Relaxed structures from a DFT study of F on O's site in amorphous In-Ga-Zn oxide (In:Ga:Zn = 5:1:6)

They can include metastable forms and reference structures, such as a clean host or a free molecule. Learned potentials proposed many of the starting structures, and made any amorphous part.

A periodic cell (FGa6In30O89Zn36, charge +1), relaxed in r2SCAN:
162
Lattice="12.7451 0 0 0 12.7451 0 0 0 12.7451" pbc="T T T"
O 6.814 4.505 0.143
Ga 2.985 5.14 0.158
O 1.156 11.51 0.218
O 8.992 12.544 0.177
O 10.538 6.289 0.323
O 3.733 3.466 0.475
O 4.795 11 0.505
O 4.168 6.447 0.623
O 9.384 8.925 0.674
O 1.18 1.662 0.827
Zn 8.63 4.024 0.806
Zn 11.344 9.242 0.804
O 1.394 5.678 0.996
Zn 2.97 11.601 1.025
Zn 12.454 2.88 1.114
Zn 12.434 12.56 1.055
Zn 8.978 10.882 1.21
O 10.992 11.11 1.335
In 5.775 3.074 1.38
O 2.566 9.429 1.523
In 9.147 7.032 1.714
In 9.345 1.266 1.839
O 7.098 7.096 1.823
Zn 3.295 7.606 1.841
In 5.686 9.58 1.935
O 11.441 1.213 2.095
In 2.628 2.235 2.119
O 7.718 2.59 2.106
O 9.13 4.99 2.398
O 12.18 8.69 2.527
O 7.655 10.149 2.482
O 2.909 12.63 2.716
O 4.607 2.09 2.8
O 12.263 3.869 2.833
O 2.801 4.177 3.007
In 1.098 5.378 3.175
O 4.828 8.042 3.169
In 1.282 9.425 3.169
O 0.393 11.406 3.154
O 5.882 4.568 3.28
O 9.011 12.374 3.254
O 2.049 7.292 3.374
In 11.042 11.526 3.419
Zn 6.166 6.577 3.453
In 4.77 0.22 3.619
Zn 10.679 4.858 3.589
O 5.315 10.957 3.599
O 9.536 7.612 3.736
In 7.926 3.768 3.843
O 1.283 1.74 3.903
Zn 8.649 9.346 3.945
Zn 7.24 11.592 3.871
Ga 1.51 12.622 3.926
O 9.646 2.396 3.977
Ga 11.364 8.08 4.028
In 11.803 2.109 4.08
O 11.993 6.242 4.082
Ga 4.236 4.202 4.15
O 6.674 0.67 4.58
O 10.438 9.899 4.594
Zn 9.123 0.799 4.917
In 3.493 7.78 4.879
O 2.442 9.722 4.91
O 11.175 0.206 4.951
O 9.331 4.868 5.134
O 4.282 5.788 5.275
Zn 4.302 10.562 5.31
O 1.553 4.876 5.45
O 6.913 6.797 5.406
O 3.91 2.916 5.487
Zn 8.877 6.702 5.463
O 7.599 10.129 5.488
O 12.359 8.37 5.647
O 1.349 12.309 5.711
O 4.179 12.532 5.673
In 1.732 2.776 5.776
O 6.925 3.533 5.838
In 5.678 1.766 6.044
O 12.415 2.616 6.049
In 0.134 6.331 6.039
O 4.71 8.915 6.294
Zn 5.972 5.258 6.371
Zn 6.63 8.509 6.352
Zn 12.301 12.461 6.408
O 1.982 7.405 6.512
O 8.634 0.268 6.718
Zn 8.638 3.984 6.701
In 10.756 9.439 6.661
Ga 8.148 11.246 6.83
O 9.764 7.64 6.891
In 1.345 9.452 6.855
Ga 2.772 12.484 6.885
In 3.011 5.65 7.078
O 12.358 10.609 7.272
O 2.215 1.433 7.506
O 11.83 5.402 7.509
Zn 11.681 3.469 7.595
O 2.776 10.819 7.694
F 6.545 11.44 7.759
O 5.08 1.463 7.944
O 9.719 2.955 7.875
O 4.779 4.741 7.885
O 9.438 10.554 7.901
O 11.868 0.361 8.182
O 8.226 5.481 8.231
In 9.889 0.904 8.266
O 2.046 4.234 8.3
Zn 4.514 8.748 8.296
O 6.567 8.519 8.382
In 10.308 6.334 8.485
In 3.567 2.797 8.553
O 3.539 7.113 8.821
Zn 0.756 1.304 8.928
O 0.924 8.998 9.122
Zn 12.373 11.377 9.134
O 12.251 2.862 9.398
Zn 8.785 3.891 9.44
In 7.153 6.857 9.435
Zn 6.029 1.515 9.555
Zn 4.226 5.428 9.716
Zn 9.609 9.736 9.682
Zn 2.444 10.528 9.673
In 6.441 10.743 9.749
O 4.534 10.055 9.843
O 1.302 12.158 9.817
O 10.414 7.921 9.877
O 7.506 2.716 10.164
In 0.977 4.19 10.227
O 10.154 4.959 10.206
In 1.975 7.427 10.165
O 9.7 0.89 10.312
O 4.757 2.963 10.298
O 2.013 2.247 10.38
Zn 12.125 8.799 10.407
O 0.277 6.233 10.462
O 11.182 10.655 10.486
O 6.432 12.667 10.585
O 5.826 5.808 10.651
O 8.104 10.197 10.731
O 2.737 5.314 11.042
Zn 6.278 3.909 11.106
In 11.063 2.566 11.167
Zn 9.797 6.523 11.325
O 2.61 9.101 11.299
O 7.963 7.125 11.372
In 8.004 1.188 11.648
Zn 10.548 12.179 11.552
In 1.378 0.488 11.666
Zn 3.611 2.274 11.68
Zn 4.414 9.555 11.825
O 11.985 0.734 11.893
O 12.418 3.905 12.15
Zn 7.909 8.944 12.146
O 3.416 0.435 12.269
O 12.578 8.396 12.296
Zn 5.284 12.661 12.298
In 12.509 6.108 12.518
O 9.492 2.578 12.632
O 5.97 8.718 12.65
O 6.2 1.576 12.689
In 6.172 6.559 12.725
Zn 1.339 9.581 12.698

A periodic cell (FGa6In30O89Zn36, charge +1), relaxed in HSE06:
162
Lattice="12.7451 0 0 0 12.7451 0 0 0 12.7451" pbc="T T T"
O 6.794 4.497 0.156
Ga 2.981 5.138 0.166
O 1.161 11.517 0.221
O 8.991 12.556 0.178
O 10.554 6.334 0.314
O 3.732 3.469 0.487
O 4.794 11.005 0.502
O 4.163 6.441 0.628
O 9.365 8.927 0.676
O 1.191 1.669 0.833
Zn 8.614 4.011 0.804
Zn 11.329 9.225 0.819
O 1.383 5.668 1
Zn 2.972 11.618 1.03
Zn 12.463 2.882 1.122
Zn 12.423 12.557 1.052
Zn 8.978 10.889 1.217
In 5.779 3.063 1.393
O 10.988 11.106 1.355
O 2.558 9.423 1.528
In 9.149 7.026 1.706
In 9.348 1.26 1.847
O 7.114 7.056 1.808
Zn 3.304 7.609 1.85
In 5.676 9.607 1.941
O 11.435 1.22 2.094
In 2.632 2.236 2.121
O 7.73 2.587 2.114
O 9.146 4.987 2.383
O 12.194 8.691 2.537
O 7.643 10.158 2.484
O 2.907 12.625 2.732
O 4.602 2.063 2.775
O 12.277 3.866 2.847
O 2.788 4.166 3.021
In 1.102 5.378 3.172
O 4.832 8.056 3.164
In 1.288 9.423 3.167
O 0.393 11.395 3.167
O 5.878 4.554 3.286
O 9.016 12.375 3.261
Zn 6.166 6.577 3.438
O 2.057 7.281 3.38
In 11.048 11.516 3.424
In 4.748 0.224 3.649
Zn 10.687 4.855 3.582
O 5.306 10.973 3.593
O 9.55 7.618 3.716
In 7.941 3.771 3.834
O 1.283 1.738 3.9
Zn 8.656 9.355 3.937
Zn 7.229 11.6 3.88
Ga 1.499 12.622 3.922
O 9.658 2.398 3.985
Ga 11.375 8.071 4.025
In 11.81 2.109 4.077
O 12.01 6.236 4.082
Ga 4.229 4.214 4.152
O 6.643 0.673 4.591
O 10.445 9.898 4.593
O 11.199 0.204 4.932
Zn 9.166 0.79 4.923
In 3.489 7.778 4.878
O 2.427 9.705 4.911
O 9.326 4.868 5.117
O 4.271 5.793 5.272
Zn 4.292 10.556 5.304
Zn 8.88 6.704 5.443
O 6.917 6.799 5.381
O 3.912 2.91 5.469
O 1.562 4.868 5.48
O 7.603 10.139 5.485
O 12.361 8.355 5.642
O 1.351 12.332 5.708
O 4.171 12.517 5.685
In 1.734 2.767 5.758
O 6.932 3.54 5.822
In 5.686 1.797 6.035
O 12.424 2.627 6.038
In 0.139 6.326 6.035
Zn 6.62 8.501 6.339
O 4.698 8.907 6.286
Zn 5.966 5.263 6.353
Zn 12.303 12.448 6.405
O 1.977 7.399 6.514
In 10.768 9.42 6.647
O 8.682 0.247 6.726
Zn 8.641 3.997 6.694
Ga 8.171 11.236 6.831
O 9.788 7.623 6.871
In 1.347 9.442 6.857
Ga 2.764 12.486 6.883
In 3.001 5.65 7.081
O 12.362 10.592 7.256
O 2.23 1.445 7.505
O 11.829 5.418 7.5
Zn 11.692 3.482 7.593
O 2.75 10.824 7.694
F 6.586 11.431 7.787
O 5.11 1.504 7.929
O 9.721 2.958 7.865
O 4.767 4.755 7.873
O 9.448 10.507 7.875
O 11.869 0.363 8.173
O 8.225 5.479 8.221
In 9.908 0.928 8.268
O 2.073 4.247 8.341
Zn 4.541 8.714 8.307
O 6.555 8.431 8.352
In 3.582 2.808 8.534
In 10.305 6.339 8.475
O 3.511 7.11 8.83
Zn 0.764 1.308 8.935
O 0.914 8.998 9.126
Zn 12.374 11.376 9.12
O 12.246 2.871 9.409
Zn 8.795 3.893 9.431
In 7.146 6.819 9.44
Zn 6.038 1.541 9.556
Zn 4.205 5.435 9.722
Zn 9.591 9.737 9.671
Zn 2.432 10.524 9.667
O 4.556 10.046 9.843
In 6.423 10.797 9.782
O 1.294 12.161 9.829
O 10.411 7.925 9.858
O 7.51 2.734 10.181
In 0.98 4.186 10.241
O 10.143 4.994 10.184
In 1.958 7.437 10.163
O 9.7 0.911 10.305
O 4.737 2.955 10.291
O 1.983 2.242 10.401
Zn 12.106 8.812 10.416
O 0.294 6.228 10.484
O 11.164 10.665 10.465
O 6.437 12.698 10.598
O 5.812 5.799 10.655
O 8.069 10.167 10.712
Zn 6.254 3.9 11.12
O 2.728 5.301 11.061
In 11.084 2.546 11.183
Zn 9.796 6.543 11.315
O 2.61 9.1 11.287
O 7.946 7.108 11.365
Zn 10.54 12.189 11.535
In 1.38 0.481 11.675
In 8.015 1.213 11.657
Zn 3.579 2.293 11.681
Zn 4.414 9.549 11.828
O 11.99 0.725 11.895
Zn 7.887 8.924 12.143
O 12.406 3.906 12.153
O 3.413 0.445 12.266
O 12.577 8.409 12.298
Zn 5.28 12.689 12.317
In 12.513 6.109 12.52
O 9.502 2.579 12.628
O 6.221 1.588 12.7
In 6.161 6.549 12.731
O 5.955 8.706 12.681
Zn 1.348 9.585 12.695

A periodic cell (FGa6In30O89Zn36, charge -1), relaxed in r2SCAN:
162
Lattice="12.7451 0 0 0 12.7451 0 0 0 12.7451" pbc="T T T"
O 6.812 4.503 0.179
Ga 2.975 5.135 0.185
O 1.158 11.494 0.196
O 8.961 12.54 0.229
O 10.553 6.306 0.323
O 3.7 3.45 0.478
O 4.835 11.035 0.534
O 4.178 6.413 0.671
O 9.384 8.915 0.675
Zn 8.63 4.005 0.827
Zn 11.355 9.234 0.8
O 1.144 1.642 0.85
O 1.382 5.673 1.022
Zn 2.977 11.58 0.983
Zn 12.431 2.883 1.133
Zn 12.464 12.559 1.079
Zn 8.966 10.859 1.257
O 11.002 11.104 1.324
In 5.755 3.095 1.419
O 2.579 9.426 1.518
In 9.159 7.026 1.724
O 7.117 7.054 1.837
In 9.314 1.232 1.896
Zn 3.318 7.613 1.857
In 5.7 9.588 1.964
O 11.422 1.191 2.124
In 2.607 2.226 2.124
O 7.714 2.592 2.109
O 9.148 4.972 2.417
O 12.219 8.66 2.512
O 7.664 10.113 2.543
O 2.89 12.62 2.656
O 4.577 2.083 2.806
O 12.261 3.856 2.862
O 2.787 4.166 3.046
O 0.411 11.43 3.147
In 1.104 5.399 3.204
O 4.848 8.031 3.171
In 1.3 9.443 3.169
O 5.863 4.544 3.292
O 9.017 12.316 3.278
O 2.074 7.308 3.394
In 11.057 11.542 3.415
In 4.793 0.159 3.475
Zn 6.178 6.556 3.459
Zn 10.689 4.863 3.619
O 9.573 7.576 3.747
O 5.324 10.916 3.665
O 1.286 1.726 3.91
In 7.929 3.728 3.87
O 9.61 2.322 4.009
Ga 11.396 8.09 4.034
Zn 8.681 9.309 3.994
Zn 7.25 11.508 4.049
Ga 1.566 12.608 3.958
In 11.779 2.085 4.101
O 12.016 6.24 4.104
Ga 4.224 4.223 4.194
O 6.663 0.683 4.427
O 10.507 9.874 4.542
In 3.521 7.861 4.892
O 2.44 9.768 4.919
O 11.144 0.192 4.984
Zn 9.09 0.714 4.977
O 9.351 4.812 5.162
O 4.29 5.827 5.283
O 6.945 6.73 5.362
O 1.56 4.907 5.48
Zn 8.907 6.658 5.477
Zn 4.445 10.693 5.516
O 3.951 12.741 5.476
O 3.909 2.978 5.568
O 7.744 10.033 5.585
In 1.728 2.801 5.748
O 12.348 8.374 5.678
O 1.268 12.316 5.73
O 6.912 3.465 5.832
In 5.649 1.614 5.974
O 12.412 2.643 6.039
In 0.133 6.352 6.081
Zn 6.672 8.462 6.311
O 4.736 8.915 6.319
Zn 6.002 5.226 6.36
O 1.986 7.441 6.526
Zn 12.243 12.451 6.454
In 10.702 9.495 6.641
F 5.982 11.669 6.558
O 8.5 0.219 6.747
Zn 8.627 3.885 6.715
In 1.354 9.495 6.845
O 9.786 7.634 6.88
Ga 2.714 12.553 6.853
In 3.041 5.711 7.087
Ga 7.833 11.207 7.123
O 12.365 10.608 7.289
O 2.199 1.495 7.512
O 11.819 5.376 7.518
Zn 11.632 3.428 7.602
O 2.823 10.889 7.647
O 5.11 1.457 7.914
O 9.711 2.844 7.892
O 4.814 4.777 7.891
O 9.526 10.664 7.901
O 11.852 0.375 8.228
O 8.261 5.397 8.202
In 9.809 0.741 8.277
O 2.108 4.293 8.347
O 6.572 8.24 8.278
In 3.654 2.865 8.421
Zn 4.637 8.719 8.355
In 10.304 6.345 8.484
Zn 0.758 1.329 8.943
O 3.55 7.123 8.85
O 0.942 9.033 9.131
Zn 12.392 11.371 9.153
O 12.249 2.891 9.409
Zn 8.837 3.842 9.442
In 6.603 10.978 9.432
Zn 6.041 1.545 9.54
In 7.163 6.718 9.451
Zn 2.561 10.574 9.64
Zn 4.201 5.428 9.746
Zn 9.571 9.806 9.674
O 4.687 10.127 9.803
O 1.337 12.16 9.802
O 10.4 7.946 9.877
O 7.509 2.733 10.189
In 0.988 4.199 10.233
O 10.146 4.99 10.209
In 1.982 7.476 10.174
O 9.689 0.868 10.338
O 4.728 2.975 10.259
O 1.953 2.248 10.435
Zn 12.11 8.823 10.397
O 0.293 6.248 10.461
O 11.192 10.663 10.513
O 6.424 12.736 10.624
O 5.802 5.76 10.698
O 8.062 10.226 10.743
O 2.724 5.329 11.082
In 11.069 2.532 11.17
Zn 6.253 3.862 11.163
Zn 9.803 6.566 11.327
O 2.706 9.155 11.267
O 7.948 7.105 11.386
Zn 3.589 2.282 11.648
Zn 10.523 12.156 11.604
In 1.367 0.481 11.663
In 7.995 1.192 11.676
Zn 4.567 9.644 11.734
O 11.976 0.712 11.908
Zn 7.895 8.964 12.11
O 12.4 3.905 12.166
O 3.409 0.439 12.259
O 12.61 8.401 12.285
Zn 5.285 12.684 12.275
In 12.518 6.109 12.514
O 9.499 2.57 12.643
O 6.17 1.637 12.693
In 6.177 6.557 12.742
O 5.974 8.709 12.703
Zn 1.395 9.571 12.658

A periodic cell (FGa6In30O89Zn36, charge -1), relaxed in HSE06:
162
Lattice="12.7451 0 0 0 12.7451 0 0 0 12.7451" pbc="T T T"
O 6.785 4.487 0.183
Ga 2.97 5.128 0.2
O 1.158 11.497 0.207
O 8.96 12.552 0.232
O 10.566 6.348 0.312
O 3.695 3.445 0.487
O 4.833 11.033 0.533
O 4.173 6.402 0.68
O 9.368 8.911 0.681
Zn 8.609 3.99 0.818
Zn 11.342 9.217 0.818
O 1.147 1.64 0.872
O 1.369 5.662 1.029
Zn 2.979 11.597 0.987
Zn 12.435 2.884 1.142
Zn 12.445 12.556 1.085
Zn 8.966 10.862 1.26
In 5.756 3.075 1.424
O 10.995 11.096 1.35
O 2.567 9.419 1.522
In 9.159 7.018 1.715
O 7.128 7.013 1.817
In 9.313 1.221 1.905
Zn 3.324 7.616 1.864
In 5.695 9.609 1.965
O 11.409 1.205 2.124
In 2.607 2.231 2.128
O 7.723 2.584 2.114
O 9.161 4.965 2.397
O 12.23 8.66 2.526
O 7.654 10.119 2.544
O 2.885 12.612 2.675
O 4.57 2.058 2.781
O 12.271 3.854 2.877
O 2.773 4.156 3.066
In 1.107 5.401 3.203
O 4.852 8.049 3.166
In 1.302 9.442 3.167
O 0.404 11.422 3.16
O 5.855 4.533 3.298
O 9.025 12.315 3.29
Zn 6.174 6.558 3.441
O 2.083 7.296 3.4
In 11.057 11.526 3.426
In 4.771 0.158 3.498
Zn 10.695 4.865 3.608
O 9.585 7.579 3.725
O 5.318 10.928 3.659
O 1.288 1.73 3.91
In 7.943 3.727 3.858
O 9.617 2.322 4.019
Ga 11.402 8.081 4.035
Zn 8.685 9.314 3.991
Ga 1.547 12.613 3.951
In 11.781 2.087 4.098
O 12.033 6.235 4.105
Zn 7.241 11.511 4.06
Ga 4.216 4.242 4.2
O 6.642 0.688 4.415
O 10.513 9.865 4.546
In 3.518 7.871 4.888
O 2.412 9.749 4.919
O 11.173 0.192 4.965
Zn 9.133 0.704 4.986
O 9.346 4.814 5.14
O 4.278 5.841 5.279
O 6.947 6.743 5.341
O 1.57 4.9 5.519
Zn 8.907 6.66 5.456
Zn 4.481 10.702 5.532
O 3.967 12.739 5.497
O 3.913 2.982 5.565
O 7.745 10.028 5.584
In 1.726 2.795 5.735
O 12.344 8.356 5.677
O 1.278 12.352 5.727
O 6.922 3.474 5.807
In 5.668 1.638 5.949
O 12.419 2.654 6.028
In 0.139 6.349 6.079
Zn 6.006 5.242 6.334
Zn 6.665 8.461 6.314
O 4.726 8.916 6.316
O 1.982 7.443 6.532
F 6.019 11.68 6.539
Zn 12.251 12.446 6.451
In 10.716 9.471 6.635
Zn 8.628 3.901 6.703
O 8.562 0.195 6.76
In 1.358 9.493 6.843
O 9.802 7.615 6.863
Ga 2.715 12.565 6.851
In 3.036 5.724 7.09
Ga 7.859 11.193 7.139
O 12.373 10.599 7.265
O 2.23 1.516 7.518
O 11.819 5.396 7.513
Zn 11.643 3.446 7.601
O 2.802 10.902 7.645
O 5.172 1.503 7.884
O 9.713 2.86 7.88
O 4.819 4.81 7.872
O 9.537 10.602 7.884
O 11.859 0.382 8.22
O 8.249 5.398 8.193
In 9.833 0.781 8.279
In 3.721 2.904 8.346
O 6.554 8.178 8.271
O 2.167 4.311 8.4
Zn 4.647 8.707 8.37
In 10.295 6.347 8.474
O 3.525 7.126 8.863
Zn 0.779 1.339 8.959
O 0.926 9.039 9.132
Zn 12.397 11.372 9.135
O 12.245 2.907 9.418
Zn 8.832 3.844 9.434
In 6.618 10.984 9.438
Zn 6.041 1.539 9.547
In 7.143 6.68 9.454
Zn 2.561 10.587 9.638
Zn 9.557 9.799 9.669
Zn 4.163 5.432 9.757
O 4.703 10.128 9.806
O 1.33 12.165 9.816
O 10.399 7.941 9.863
O 7.505 2.741 10.198
O 4.698 2.95 10.235
In 0.995 4.194 10.249
O 10.125 5.017 10.186
In 1.96 7.496 10.165
O 9.693 0.89 10.329
Zn 12.09 8.836 10.409
O 1.883 2.238 10.502
O 0.315 6.243 10.484
O 11.182 10.674 10.492
O 6.437 12.737 10.63
O 5.781 5.742 10.697
O 8.052 10.206 10.75
O 2.712 5.306 11.109
In 11.09 2.518 11.186
Zn 6.217 3.839 11.167
Zn 9.796 6.578 11.317
O 2.701 9.154 11.257
O 7.925 7.08 11.375
Zn 3.549 2.294 11.638
Zn 10.515 12.166 11.581
In 1.359 0.469 11.683
In 8.003 1.204 11.677
Zn 4.567 9.638 11.733
O 11.973 0.705 11.92
Zn 7.874 8.936 12.109
O 12.381 3.909 12.177
O 3.405 0.44 12.253
O 12.608 8.412 12.288
Zn 5.281 12.696 12.273
In 12.52 6.108 12.516
O 9.501 2.571 12.627
O 6.186 1.639 12.694
In 6.162 6.54 12.743
O 5.957 8.692 12.724
Zn 1.4 9.573 12.657

A periodic cell (Ga6In30O90Zn36), relaxed in r2SCAN:
162
Lattice="12.7451 0 0 0 12.7451 0 0 0 12.7451" pbc="T T T"
O 6.258 1.519 0.016
In 6.159 6.496 0.096
O 8.948 12.449 0.128
O 6.812 4.429 0.198
Ga 2.977 5.083 0.233
O 10.52 6.259 0.298
O 1.146 11.474 0.264
O 3.72 3.4 0.522
O 4.8 10.979 0.56
O 4.155 6.377 0.725
O 9.378 8.905 0.669
Zn 8.652 3.968 0.8
Zn 11.342 9.244 0.829
O 1.116 1.596 0.941
O 1.366 5.598 1.053
Zn 2.966 11.561 1.061
Zn 12.451 12.584 1.138
Zn 12.425 2.884 1.173
Zn 8.96 10.821 1.228
O 10.982 11.121 1.346
In 5.803 3 1.442
O 2.57 9.418 1.564
In 9.293 1.142 1.716
In 9.14 7.008 1.7
O 7.102 7.011 1.928
Zn 3.293 7.594 1.885
In 5.668 9.557 1.993
O 11.336 1.252 2.166
In 2.642 2.195 2.159
O 7.803 2.544 2.182
O 9.175 4.948 2.369
O 7.655 10.1 2.512
O 12.192 8.711 2.553
O 4.627 1.996 2.82
O 2.896 12.593 2.753
O 12.254 3.844 2.91
O 2.828 4.128 3.081
In 1.134 5.351 3.242
O 4.824 8.019 3.203
In 1.291 9.44 3.207
O 0.384 11.428 3.168
O 9.007 12.347 3.223
O 5.878 4.523 3.315
O 2.037 7.294 3.402
In 11.033 11.51 3.438
In 4.774 0.131 3.634
Zn 10.715 4.921 3.59
Zn 6.144 6.564 3.591
O 9.583 7.57 3.72
O 5.308 10.879 3.696
In 7.911 3.85 3.828
O 1.27 1.732 3.94
Zn 8.663 9.273 3.97
Zn 7.24 11.475 3.955
Ga 1.508 12.617 3.972
O 12.056 6.254 4.107
Ga 11.395 8.077 4.061
In 11.754 2.096 4.159
Ga 4.25 4.25 4.261
O 9.597 2.447 4.458
O 6.702 0.579 4.566
O 10.462 9.869 4.59
Zn 9.025 0.667 4.904
In 3.48 7.816 4.906
O 11.169 0.169 4.981
O 2.417 9.732 4.964
O 9.39 4.932 5.095
O 4.26 5.849 5.267
O 1.564 4.858 5.508
Zn 8.876 6.709 5.481
O 6.927 6.752 5.477
O 7.669 10.049 5.498
Zn 4.409 10.589 5.539
O 3.947 2.929 5.576
O 12.312 8.344 5.728
O 4.166 12.553 5.689
In 1.741 2.759 5.792
O 1.346 12.342 5.759
O 7.085 3.438 5.862
In 5.772 1.73 6.023
O 12.424 2.605 6.111
In 0.149 6.316 6.102
Zn 9.135 3.366 6.206
Zn 6.647 8.485 6.422
O 4.703 8.868 6.353
Zn 12.298 12.457 6.451
O 1.974 7.398 6.57
O 8.601 0.229 6.737
In 10.702 9.487 6.678
Zn 6.455 5.161 6.759
O 9.668 7.702 6.915
In 1.332 9.443 6.893
Ga 7.966 11.222 6.948
Ga 2.78 12.501 6.922
In 3.118 5.683 7.089
O 12.35 10.602 7.299
O 11.735 5.397 7.496
O 2.249 1.456 7.56
Zn 11.704 3.464 7.673
O 2.774 10.828 7.713
O 6.336 11.32 7.662
O 5.141 1.477 7.913
O 9.758 2.838 7.886
O 4.872 4.754 7.933
O 9.436 10.629 7.93
O 11.915 0.346 8.243
O 7.972 5.513 8.204
In 9.895 0.751 8.265
In 3.695 2.865 8.43
O 2.144 4.282 8.378
In 10.168 6.332 8.428
O 6.526 8.421 8.43
Zn 4.527 8.721 8.359
O 3.542 7.079 8.879
Zn 0.804 1.294 8.988
Zn 8.65 3.868 9.206
O 0.923 8.999 9.173
Zn 12.404 11.336 9.175
O 12.27 2.869 9.446
Zn 6.01 1.463 9.556
In 7.085 6.843 9.579
In 6.402 10.792 9.601
Zn 9.553 9.735 9.687
Zn 2.49 10.516 9.71
Zn 4.198 5.393 9.785
O 10.369 7.901 9.868
O 4.501 10.024 9.916
O 1.322 12.12 9.878
O 7.484 2.691 10.146
O 9.982 4.966 10.086
In 1.962 7.411 10.202
O 9.712 0.829 10.313
O 4.73 2.928 10.298
In 1.009 4.161 10.284
Zn 12.083 8.753 10.423
O 1.933 2.205 10.507
O 0.277 6.198 10.504
O 11.165 10.612 10.496
O 6.39 12.654 10.628
O 7.995 10.124 10.694
O 5.771 5.76 10.776
Zn 6.274 3.857 11.141
O 2.724 5.276 11.127
In 11.057 2.498 11.17
Zn 9.784 6.481 11.294
O 2.62 9.02 11.383
O 7.941 7.069 11.492
In 7.987 1.133 11.587
Zn 10.556 12.118 11.578
In 1.364 0.45 11.732
Zn 3.587 2.252 11.678
Zn 4.442 9.522 11.857
O 11.962 0.69 11.956
O 12.352 3.872 12.197
Zn 7.86 8.934 12.152
O 3.409 0.429 12.348
O 12.56 8.369 12.323
Zn 5.279 12.637 12.341
O 9.462 2.506 12.607
In 12.505 6.081 12.557
O 5.95 8.657 12.743
Zn 1.334 9.547 12.73
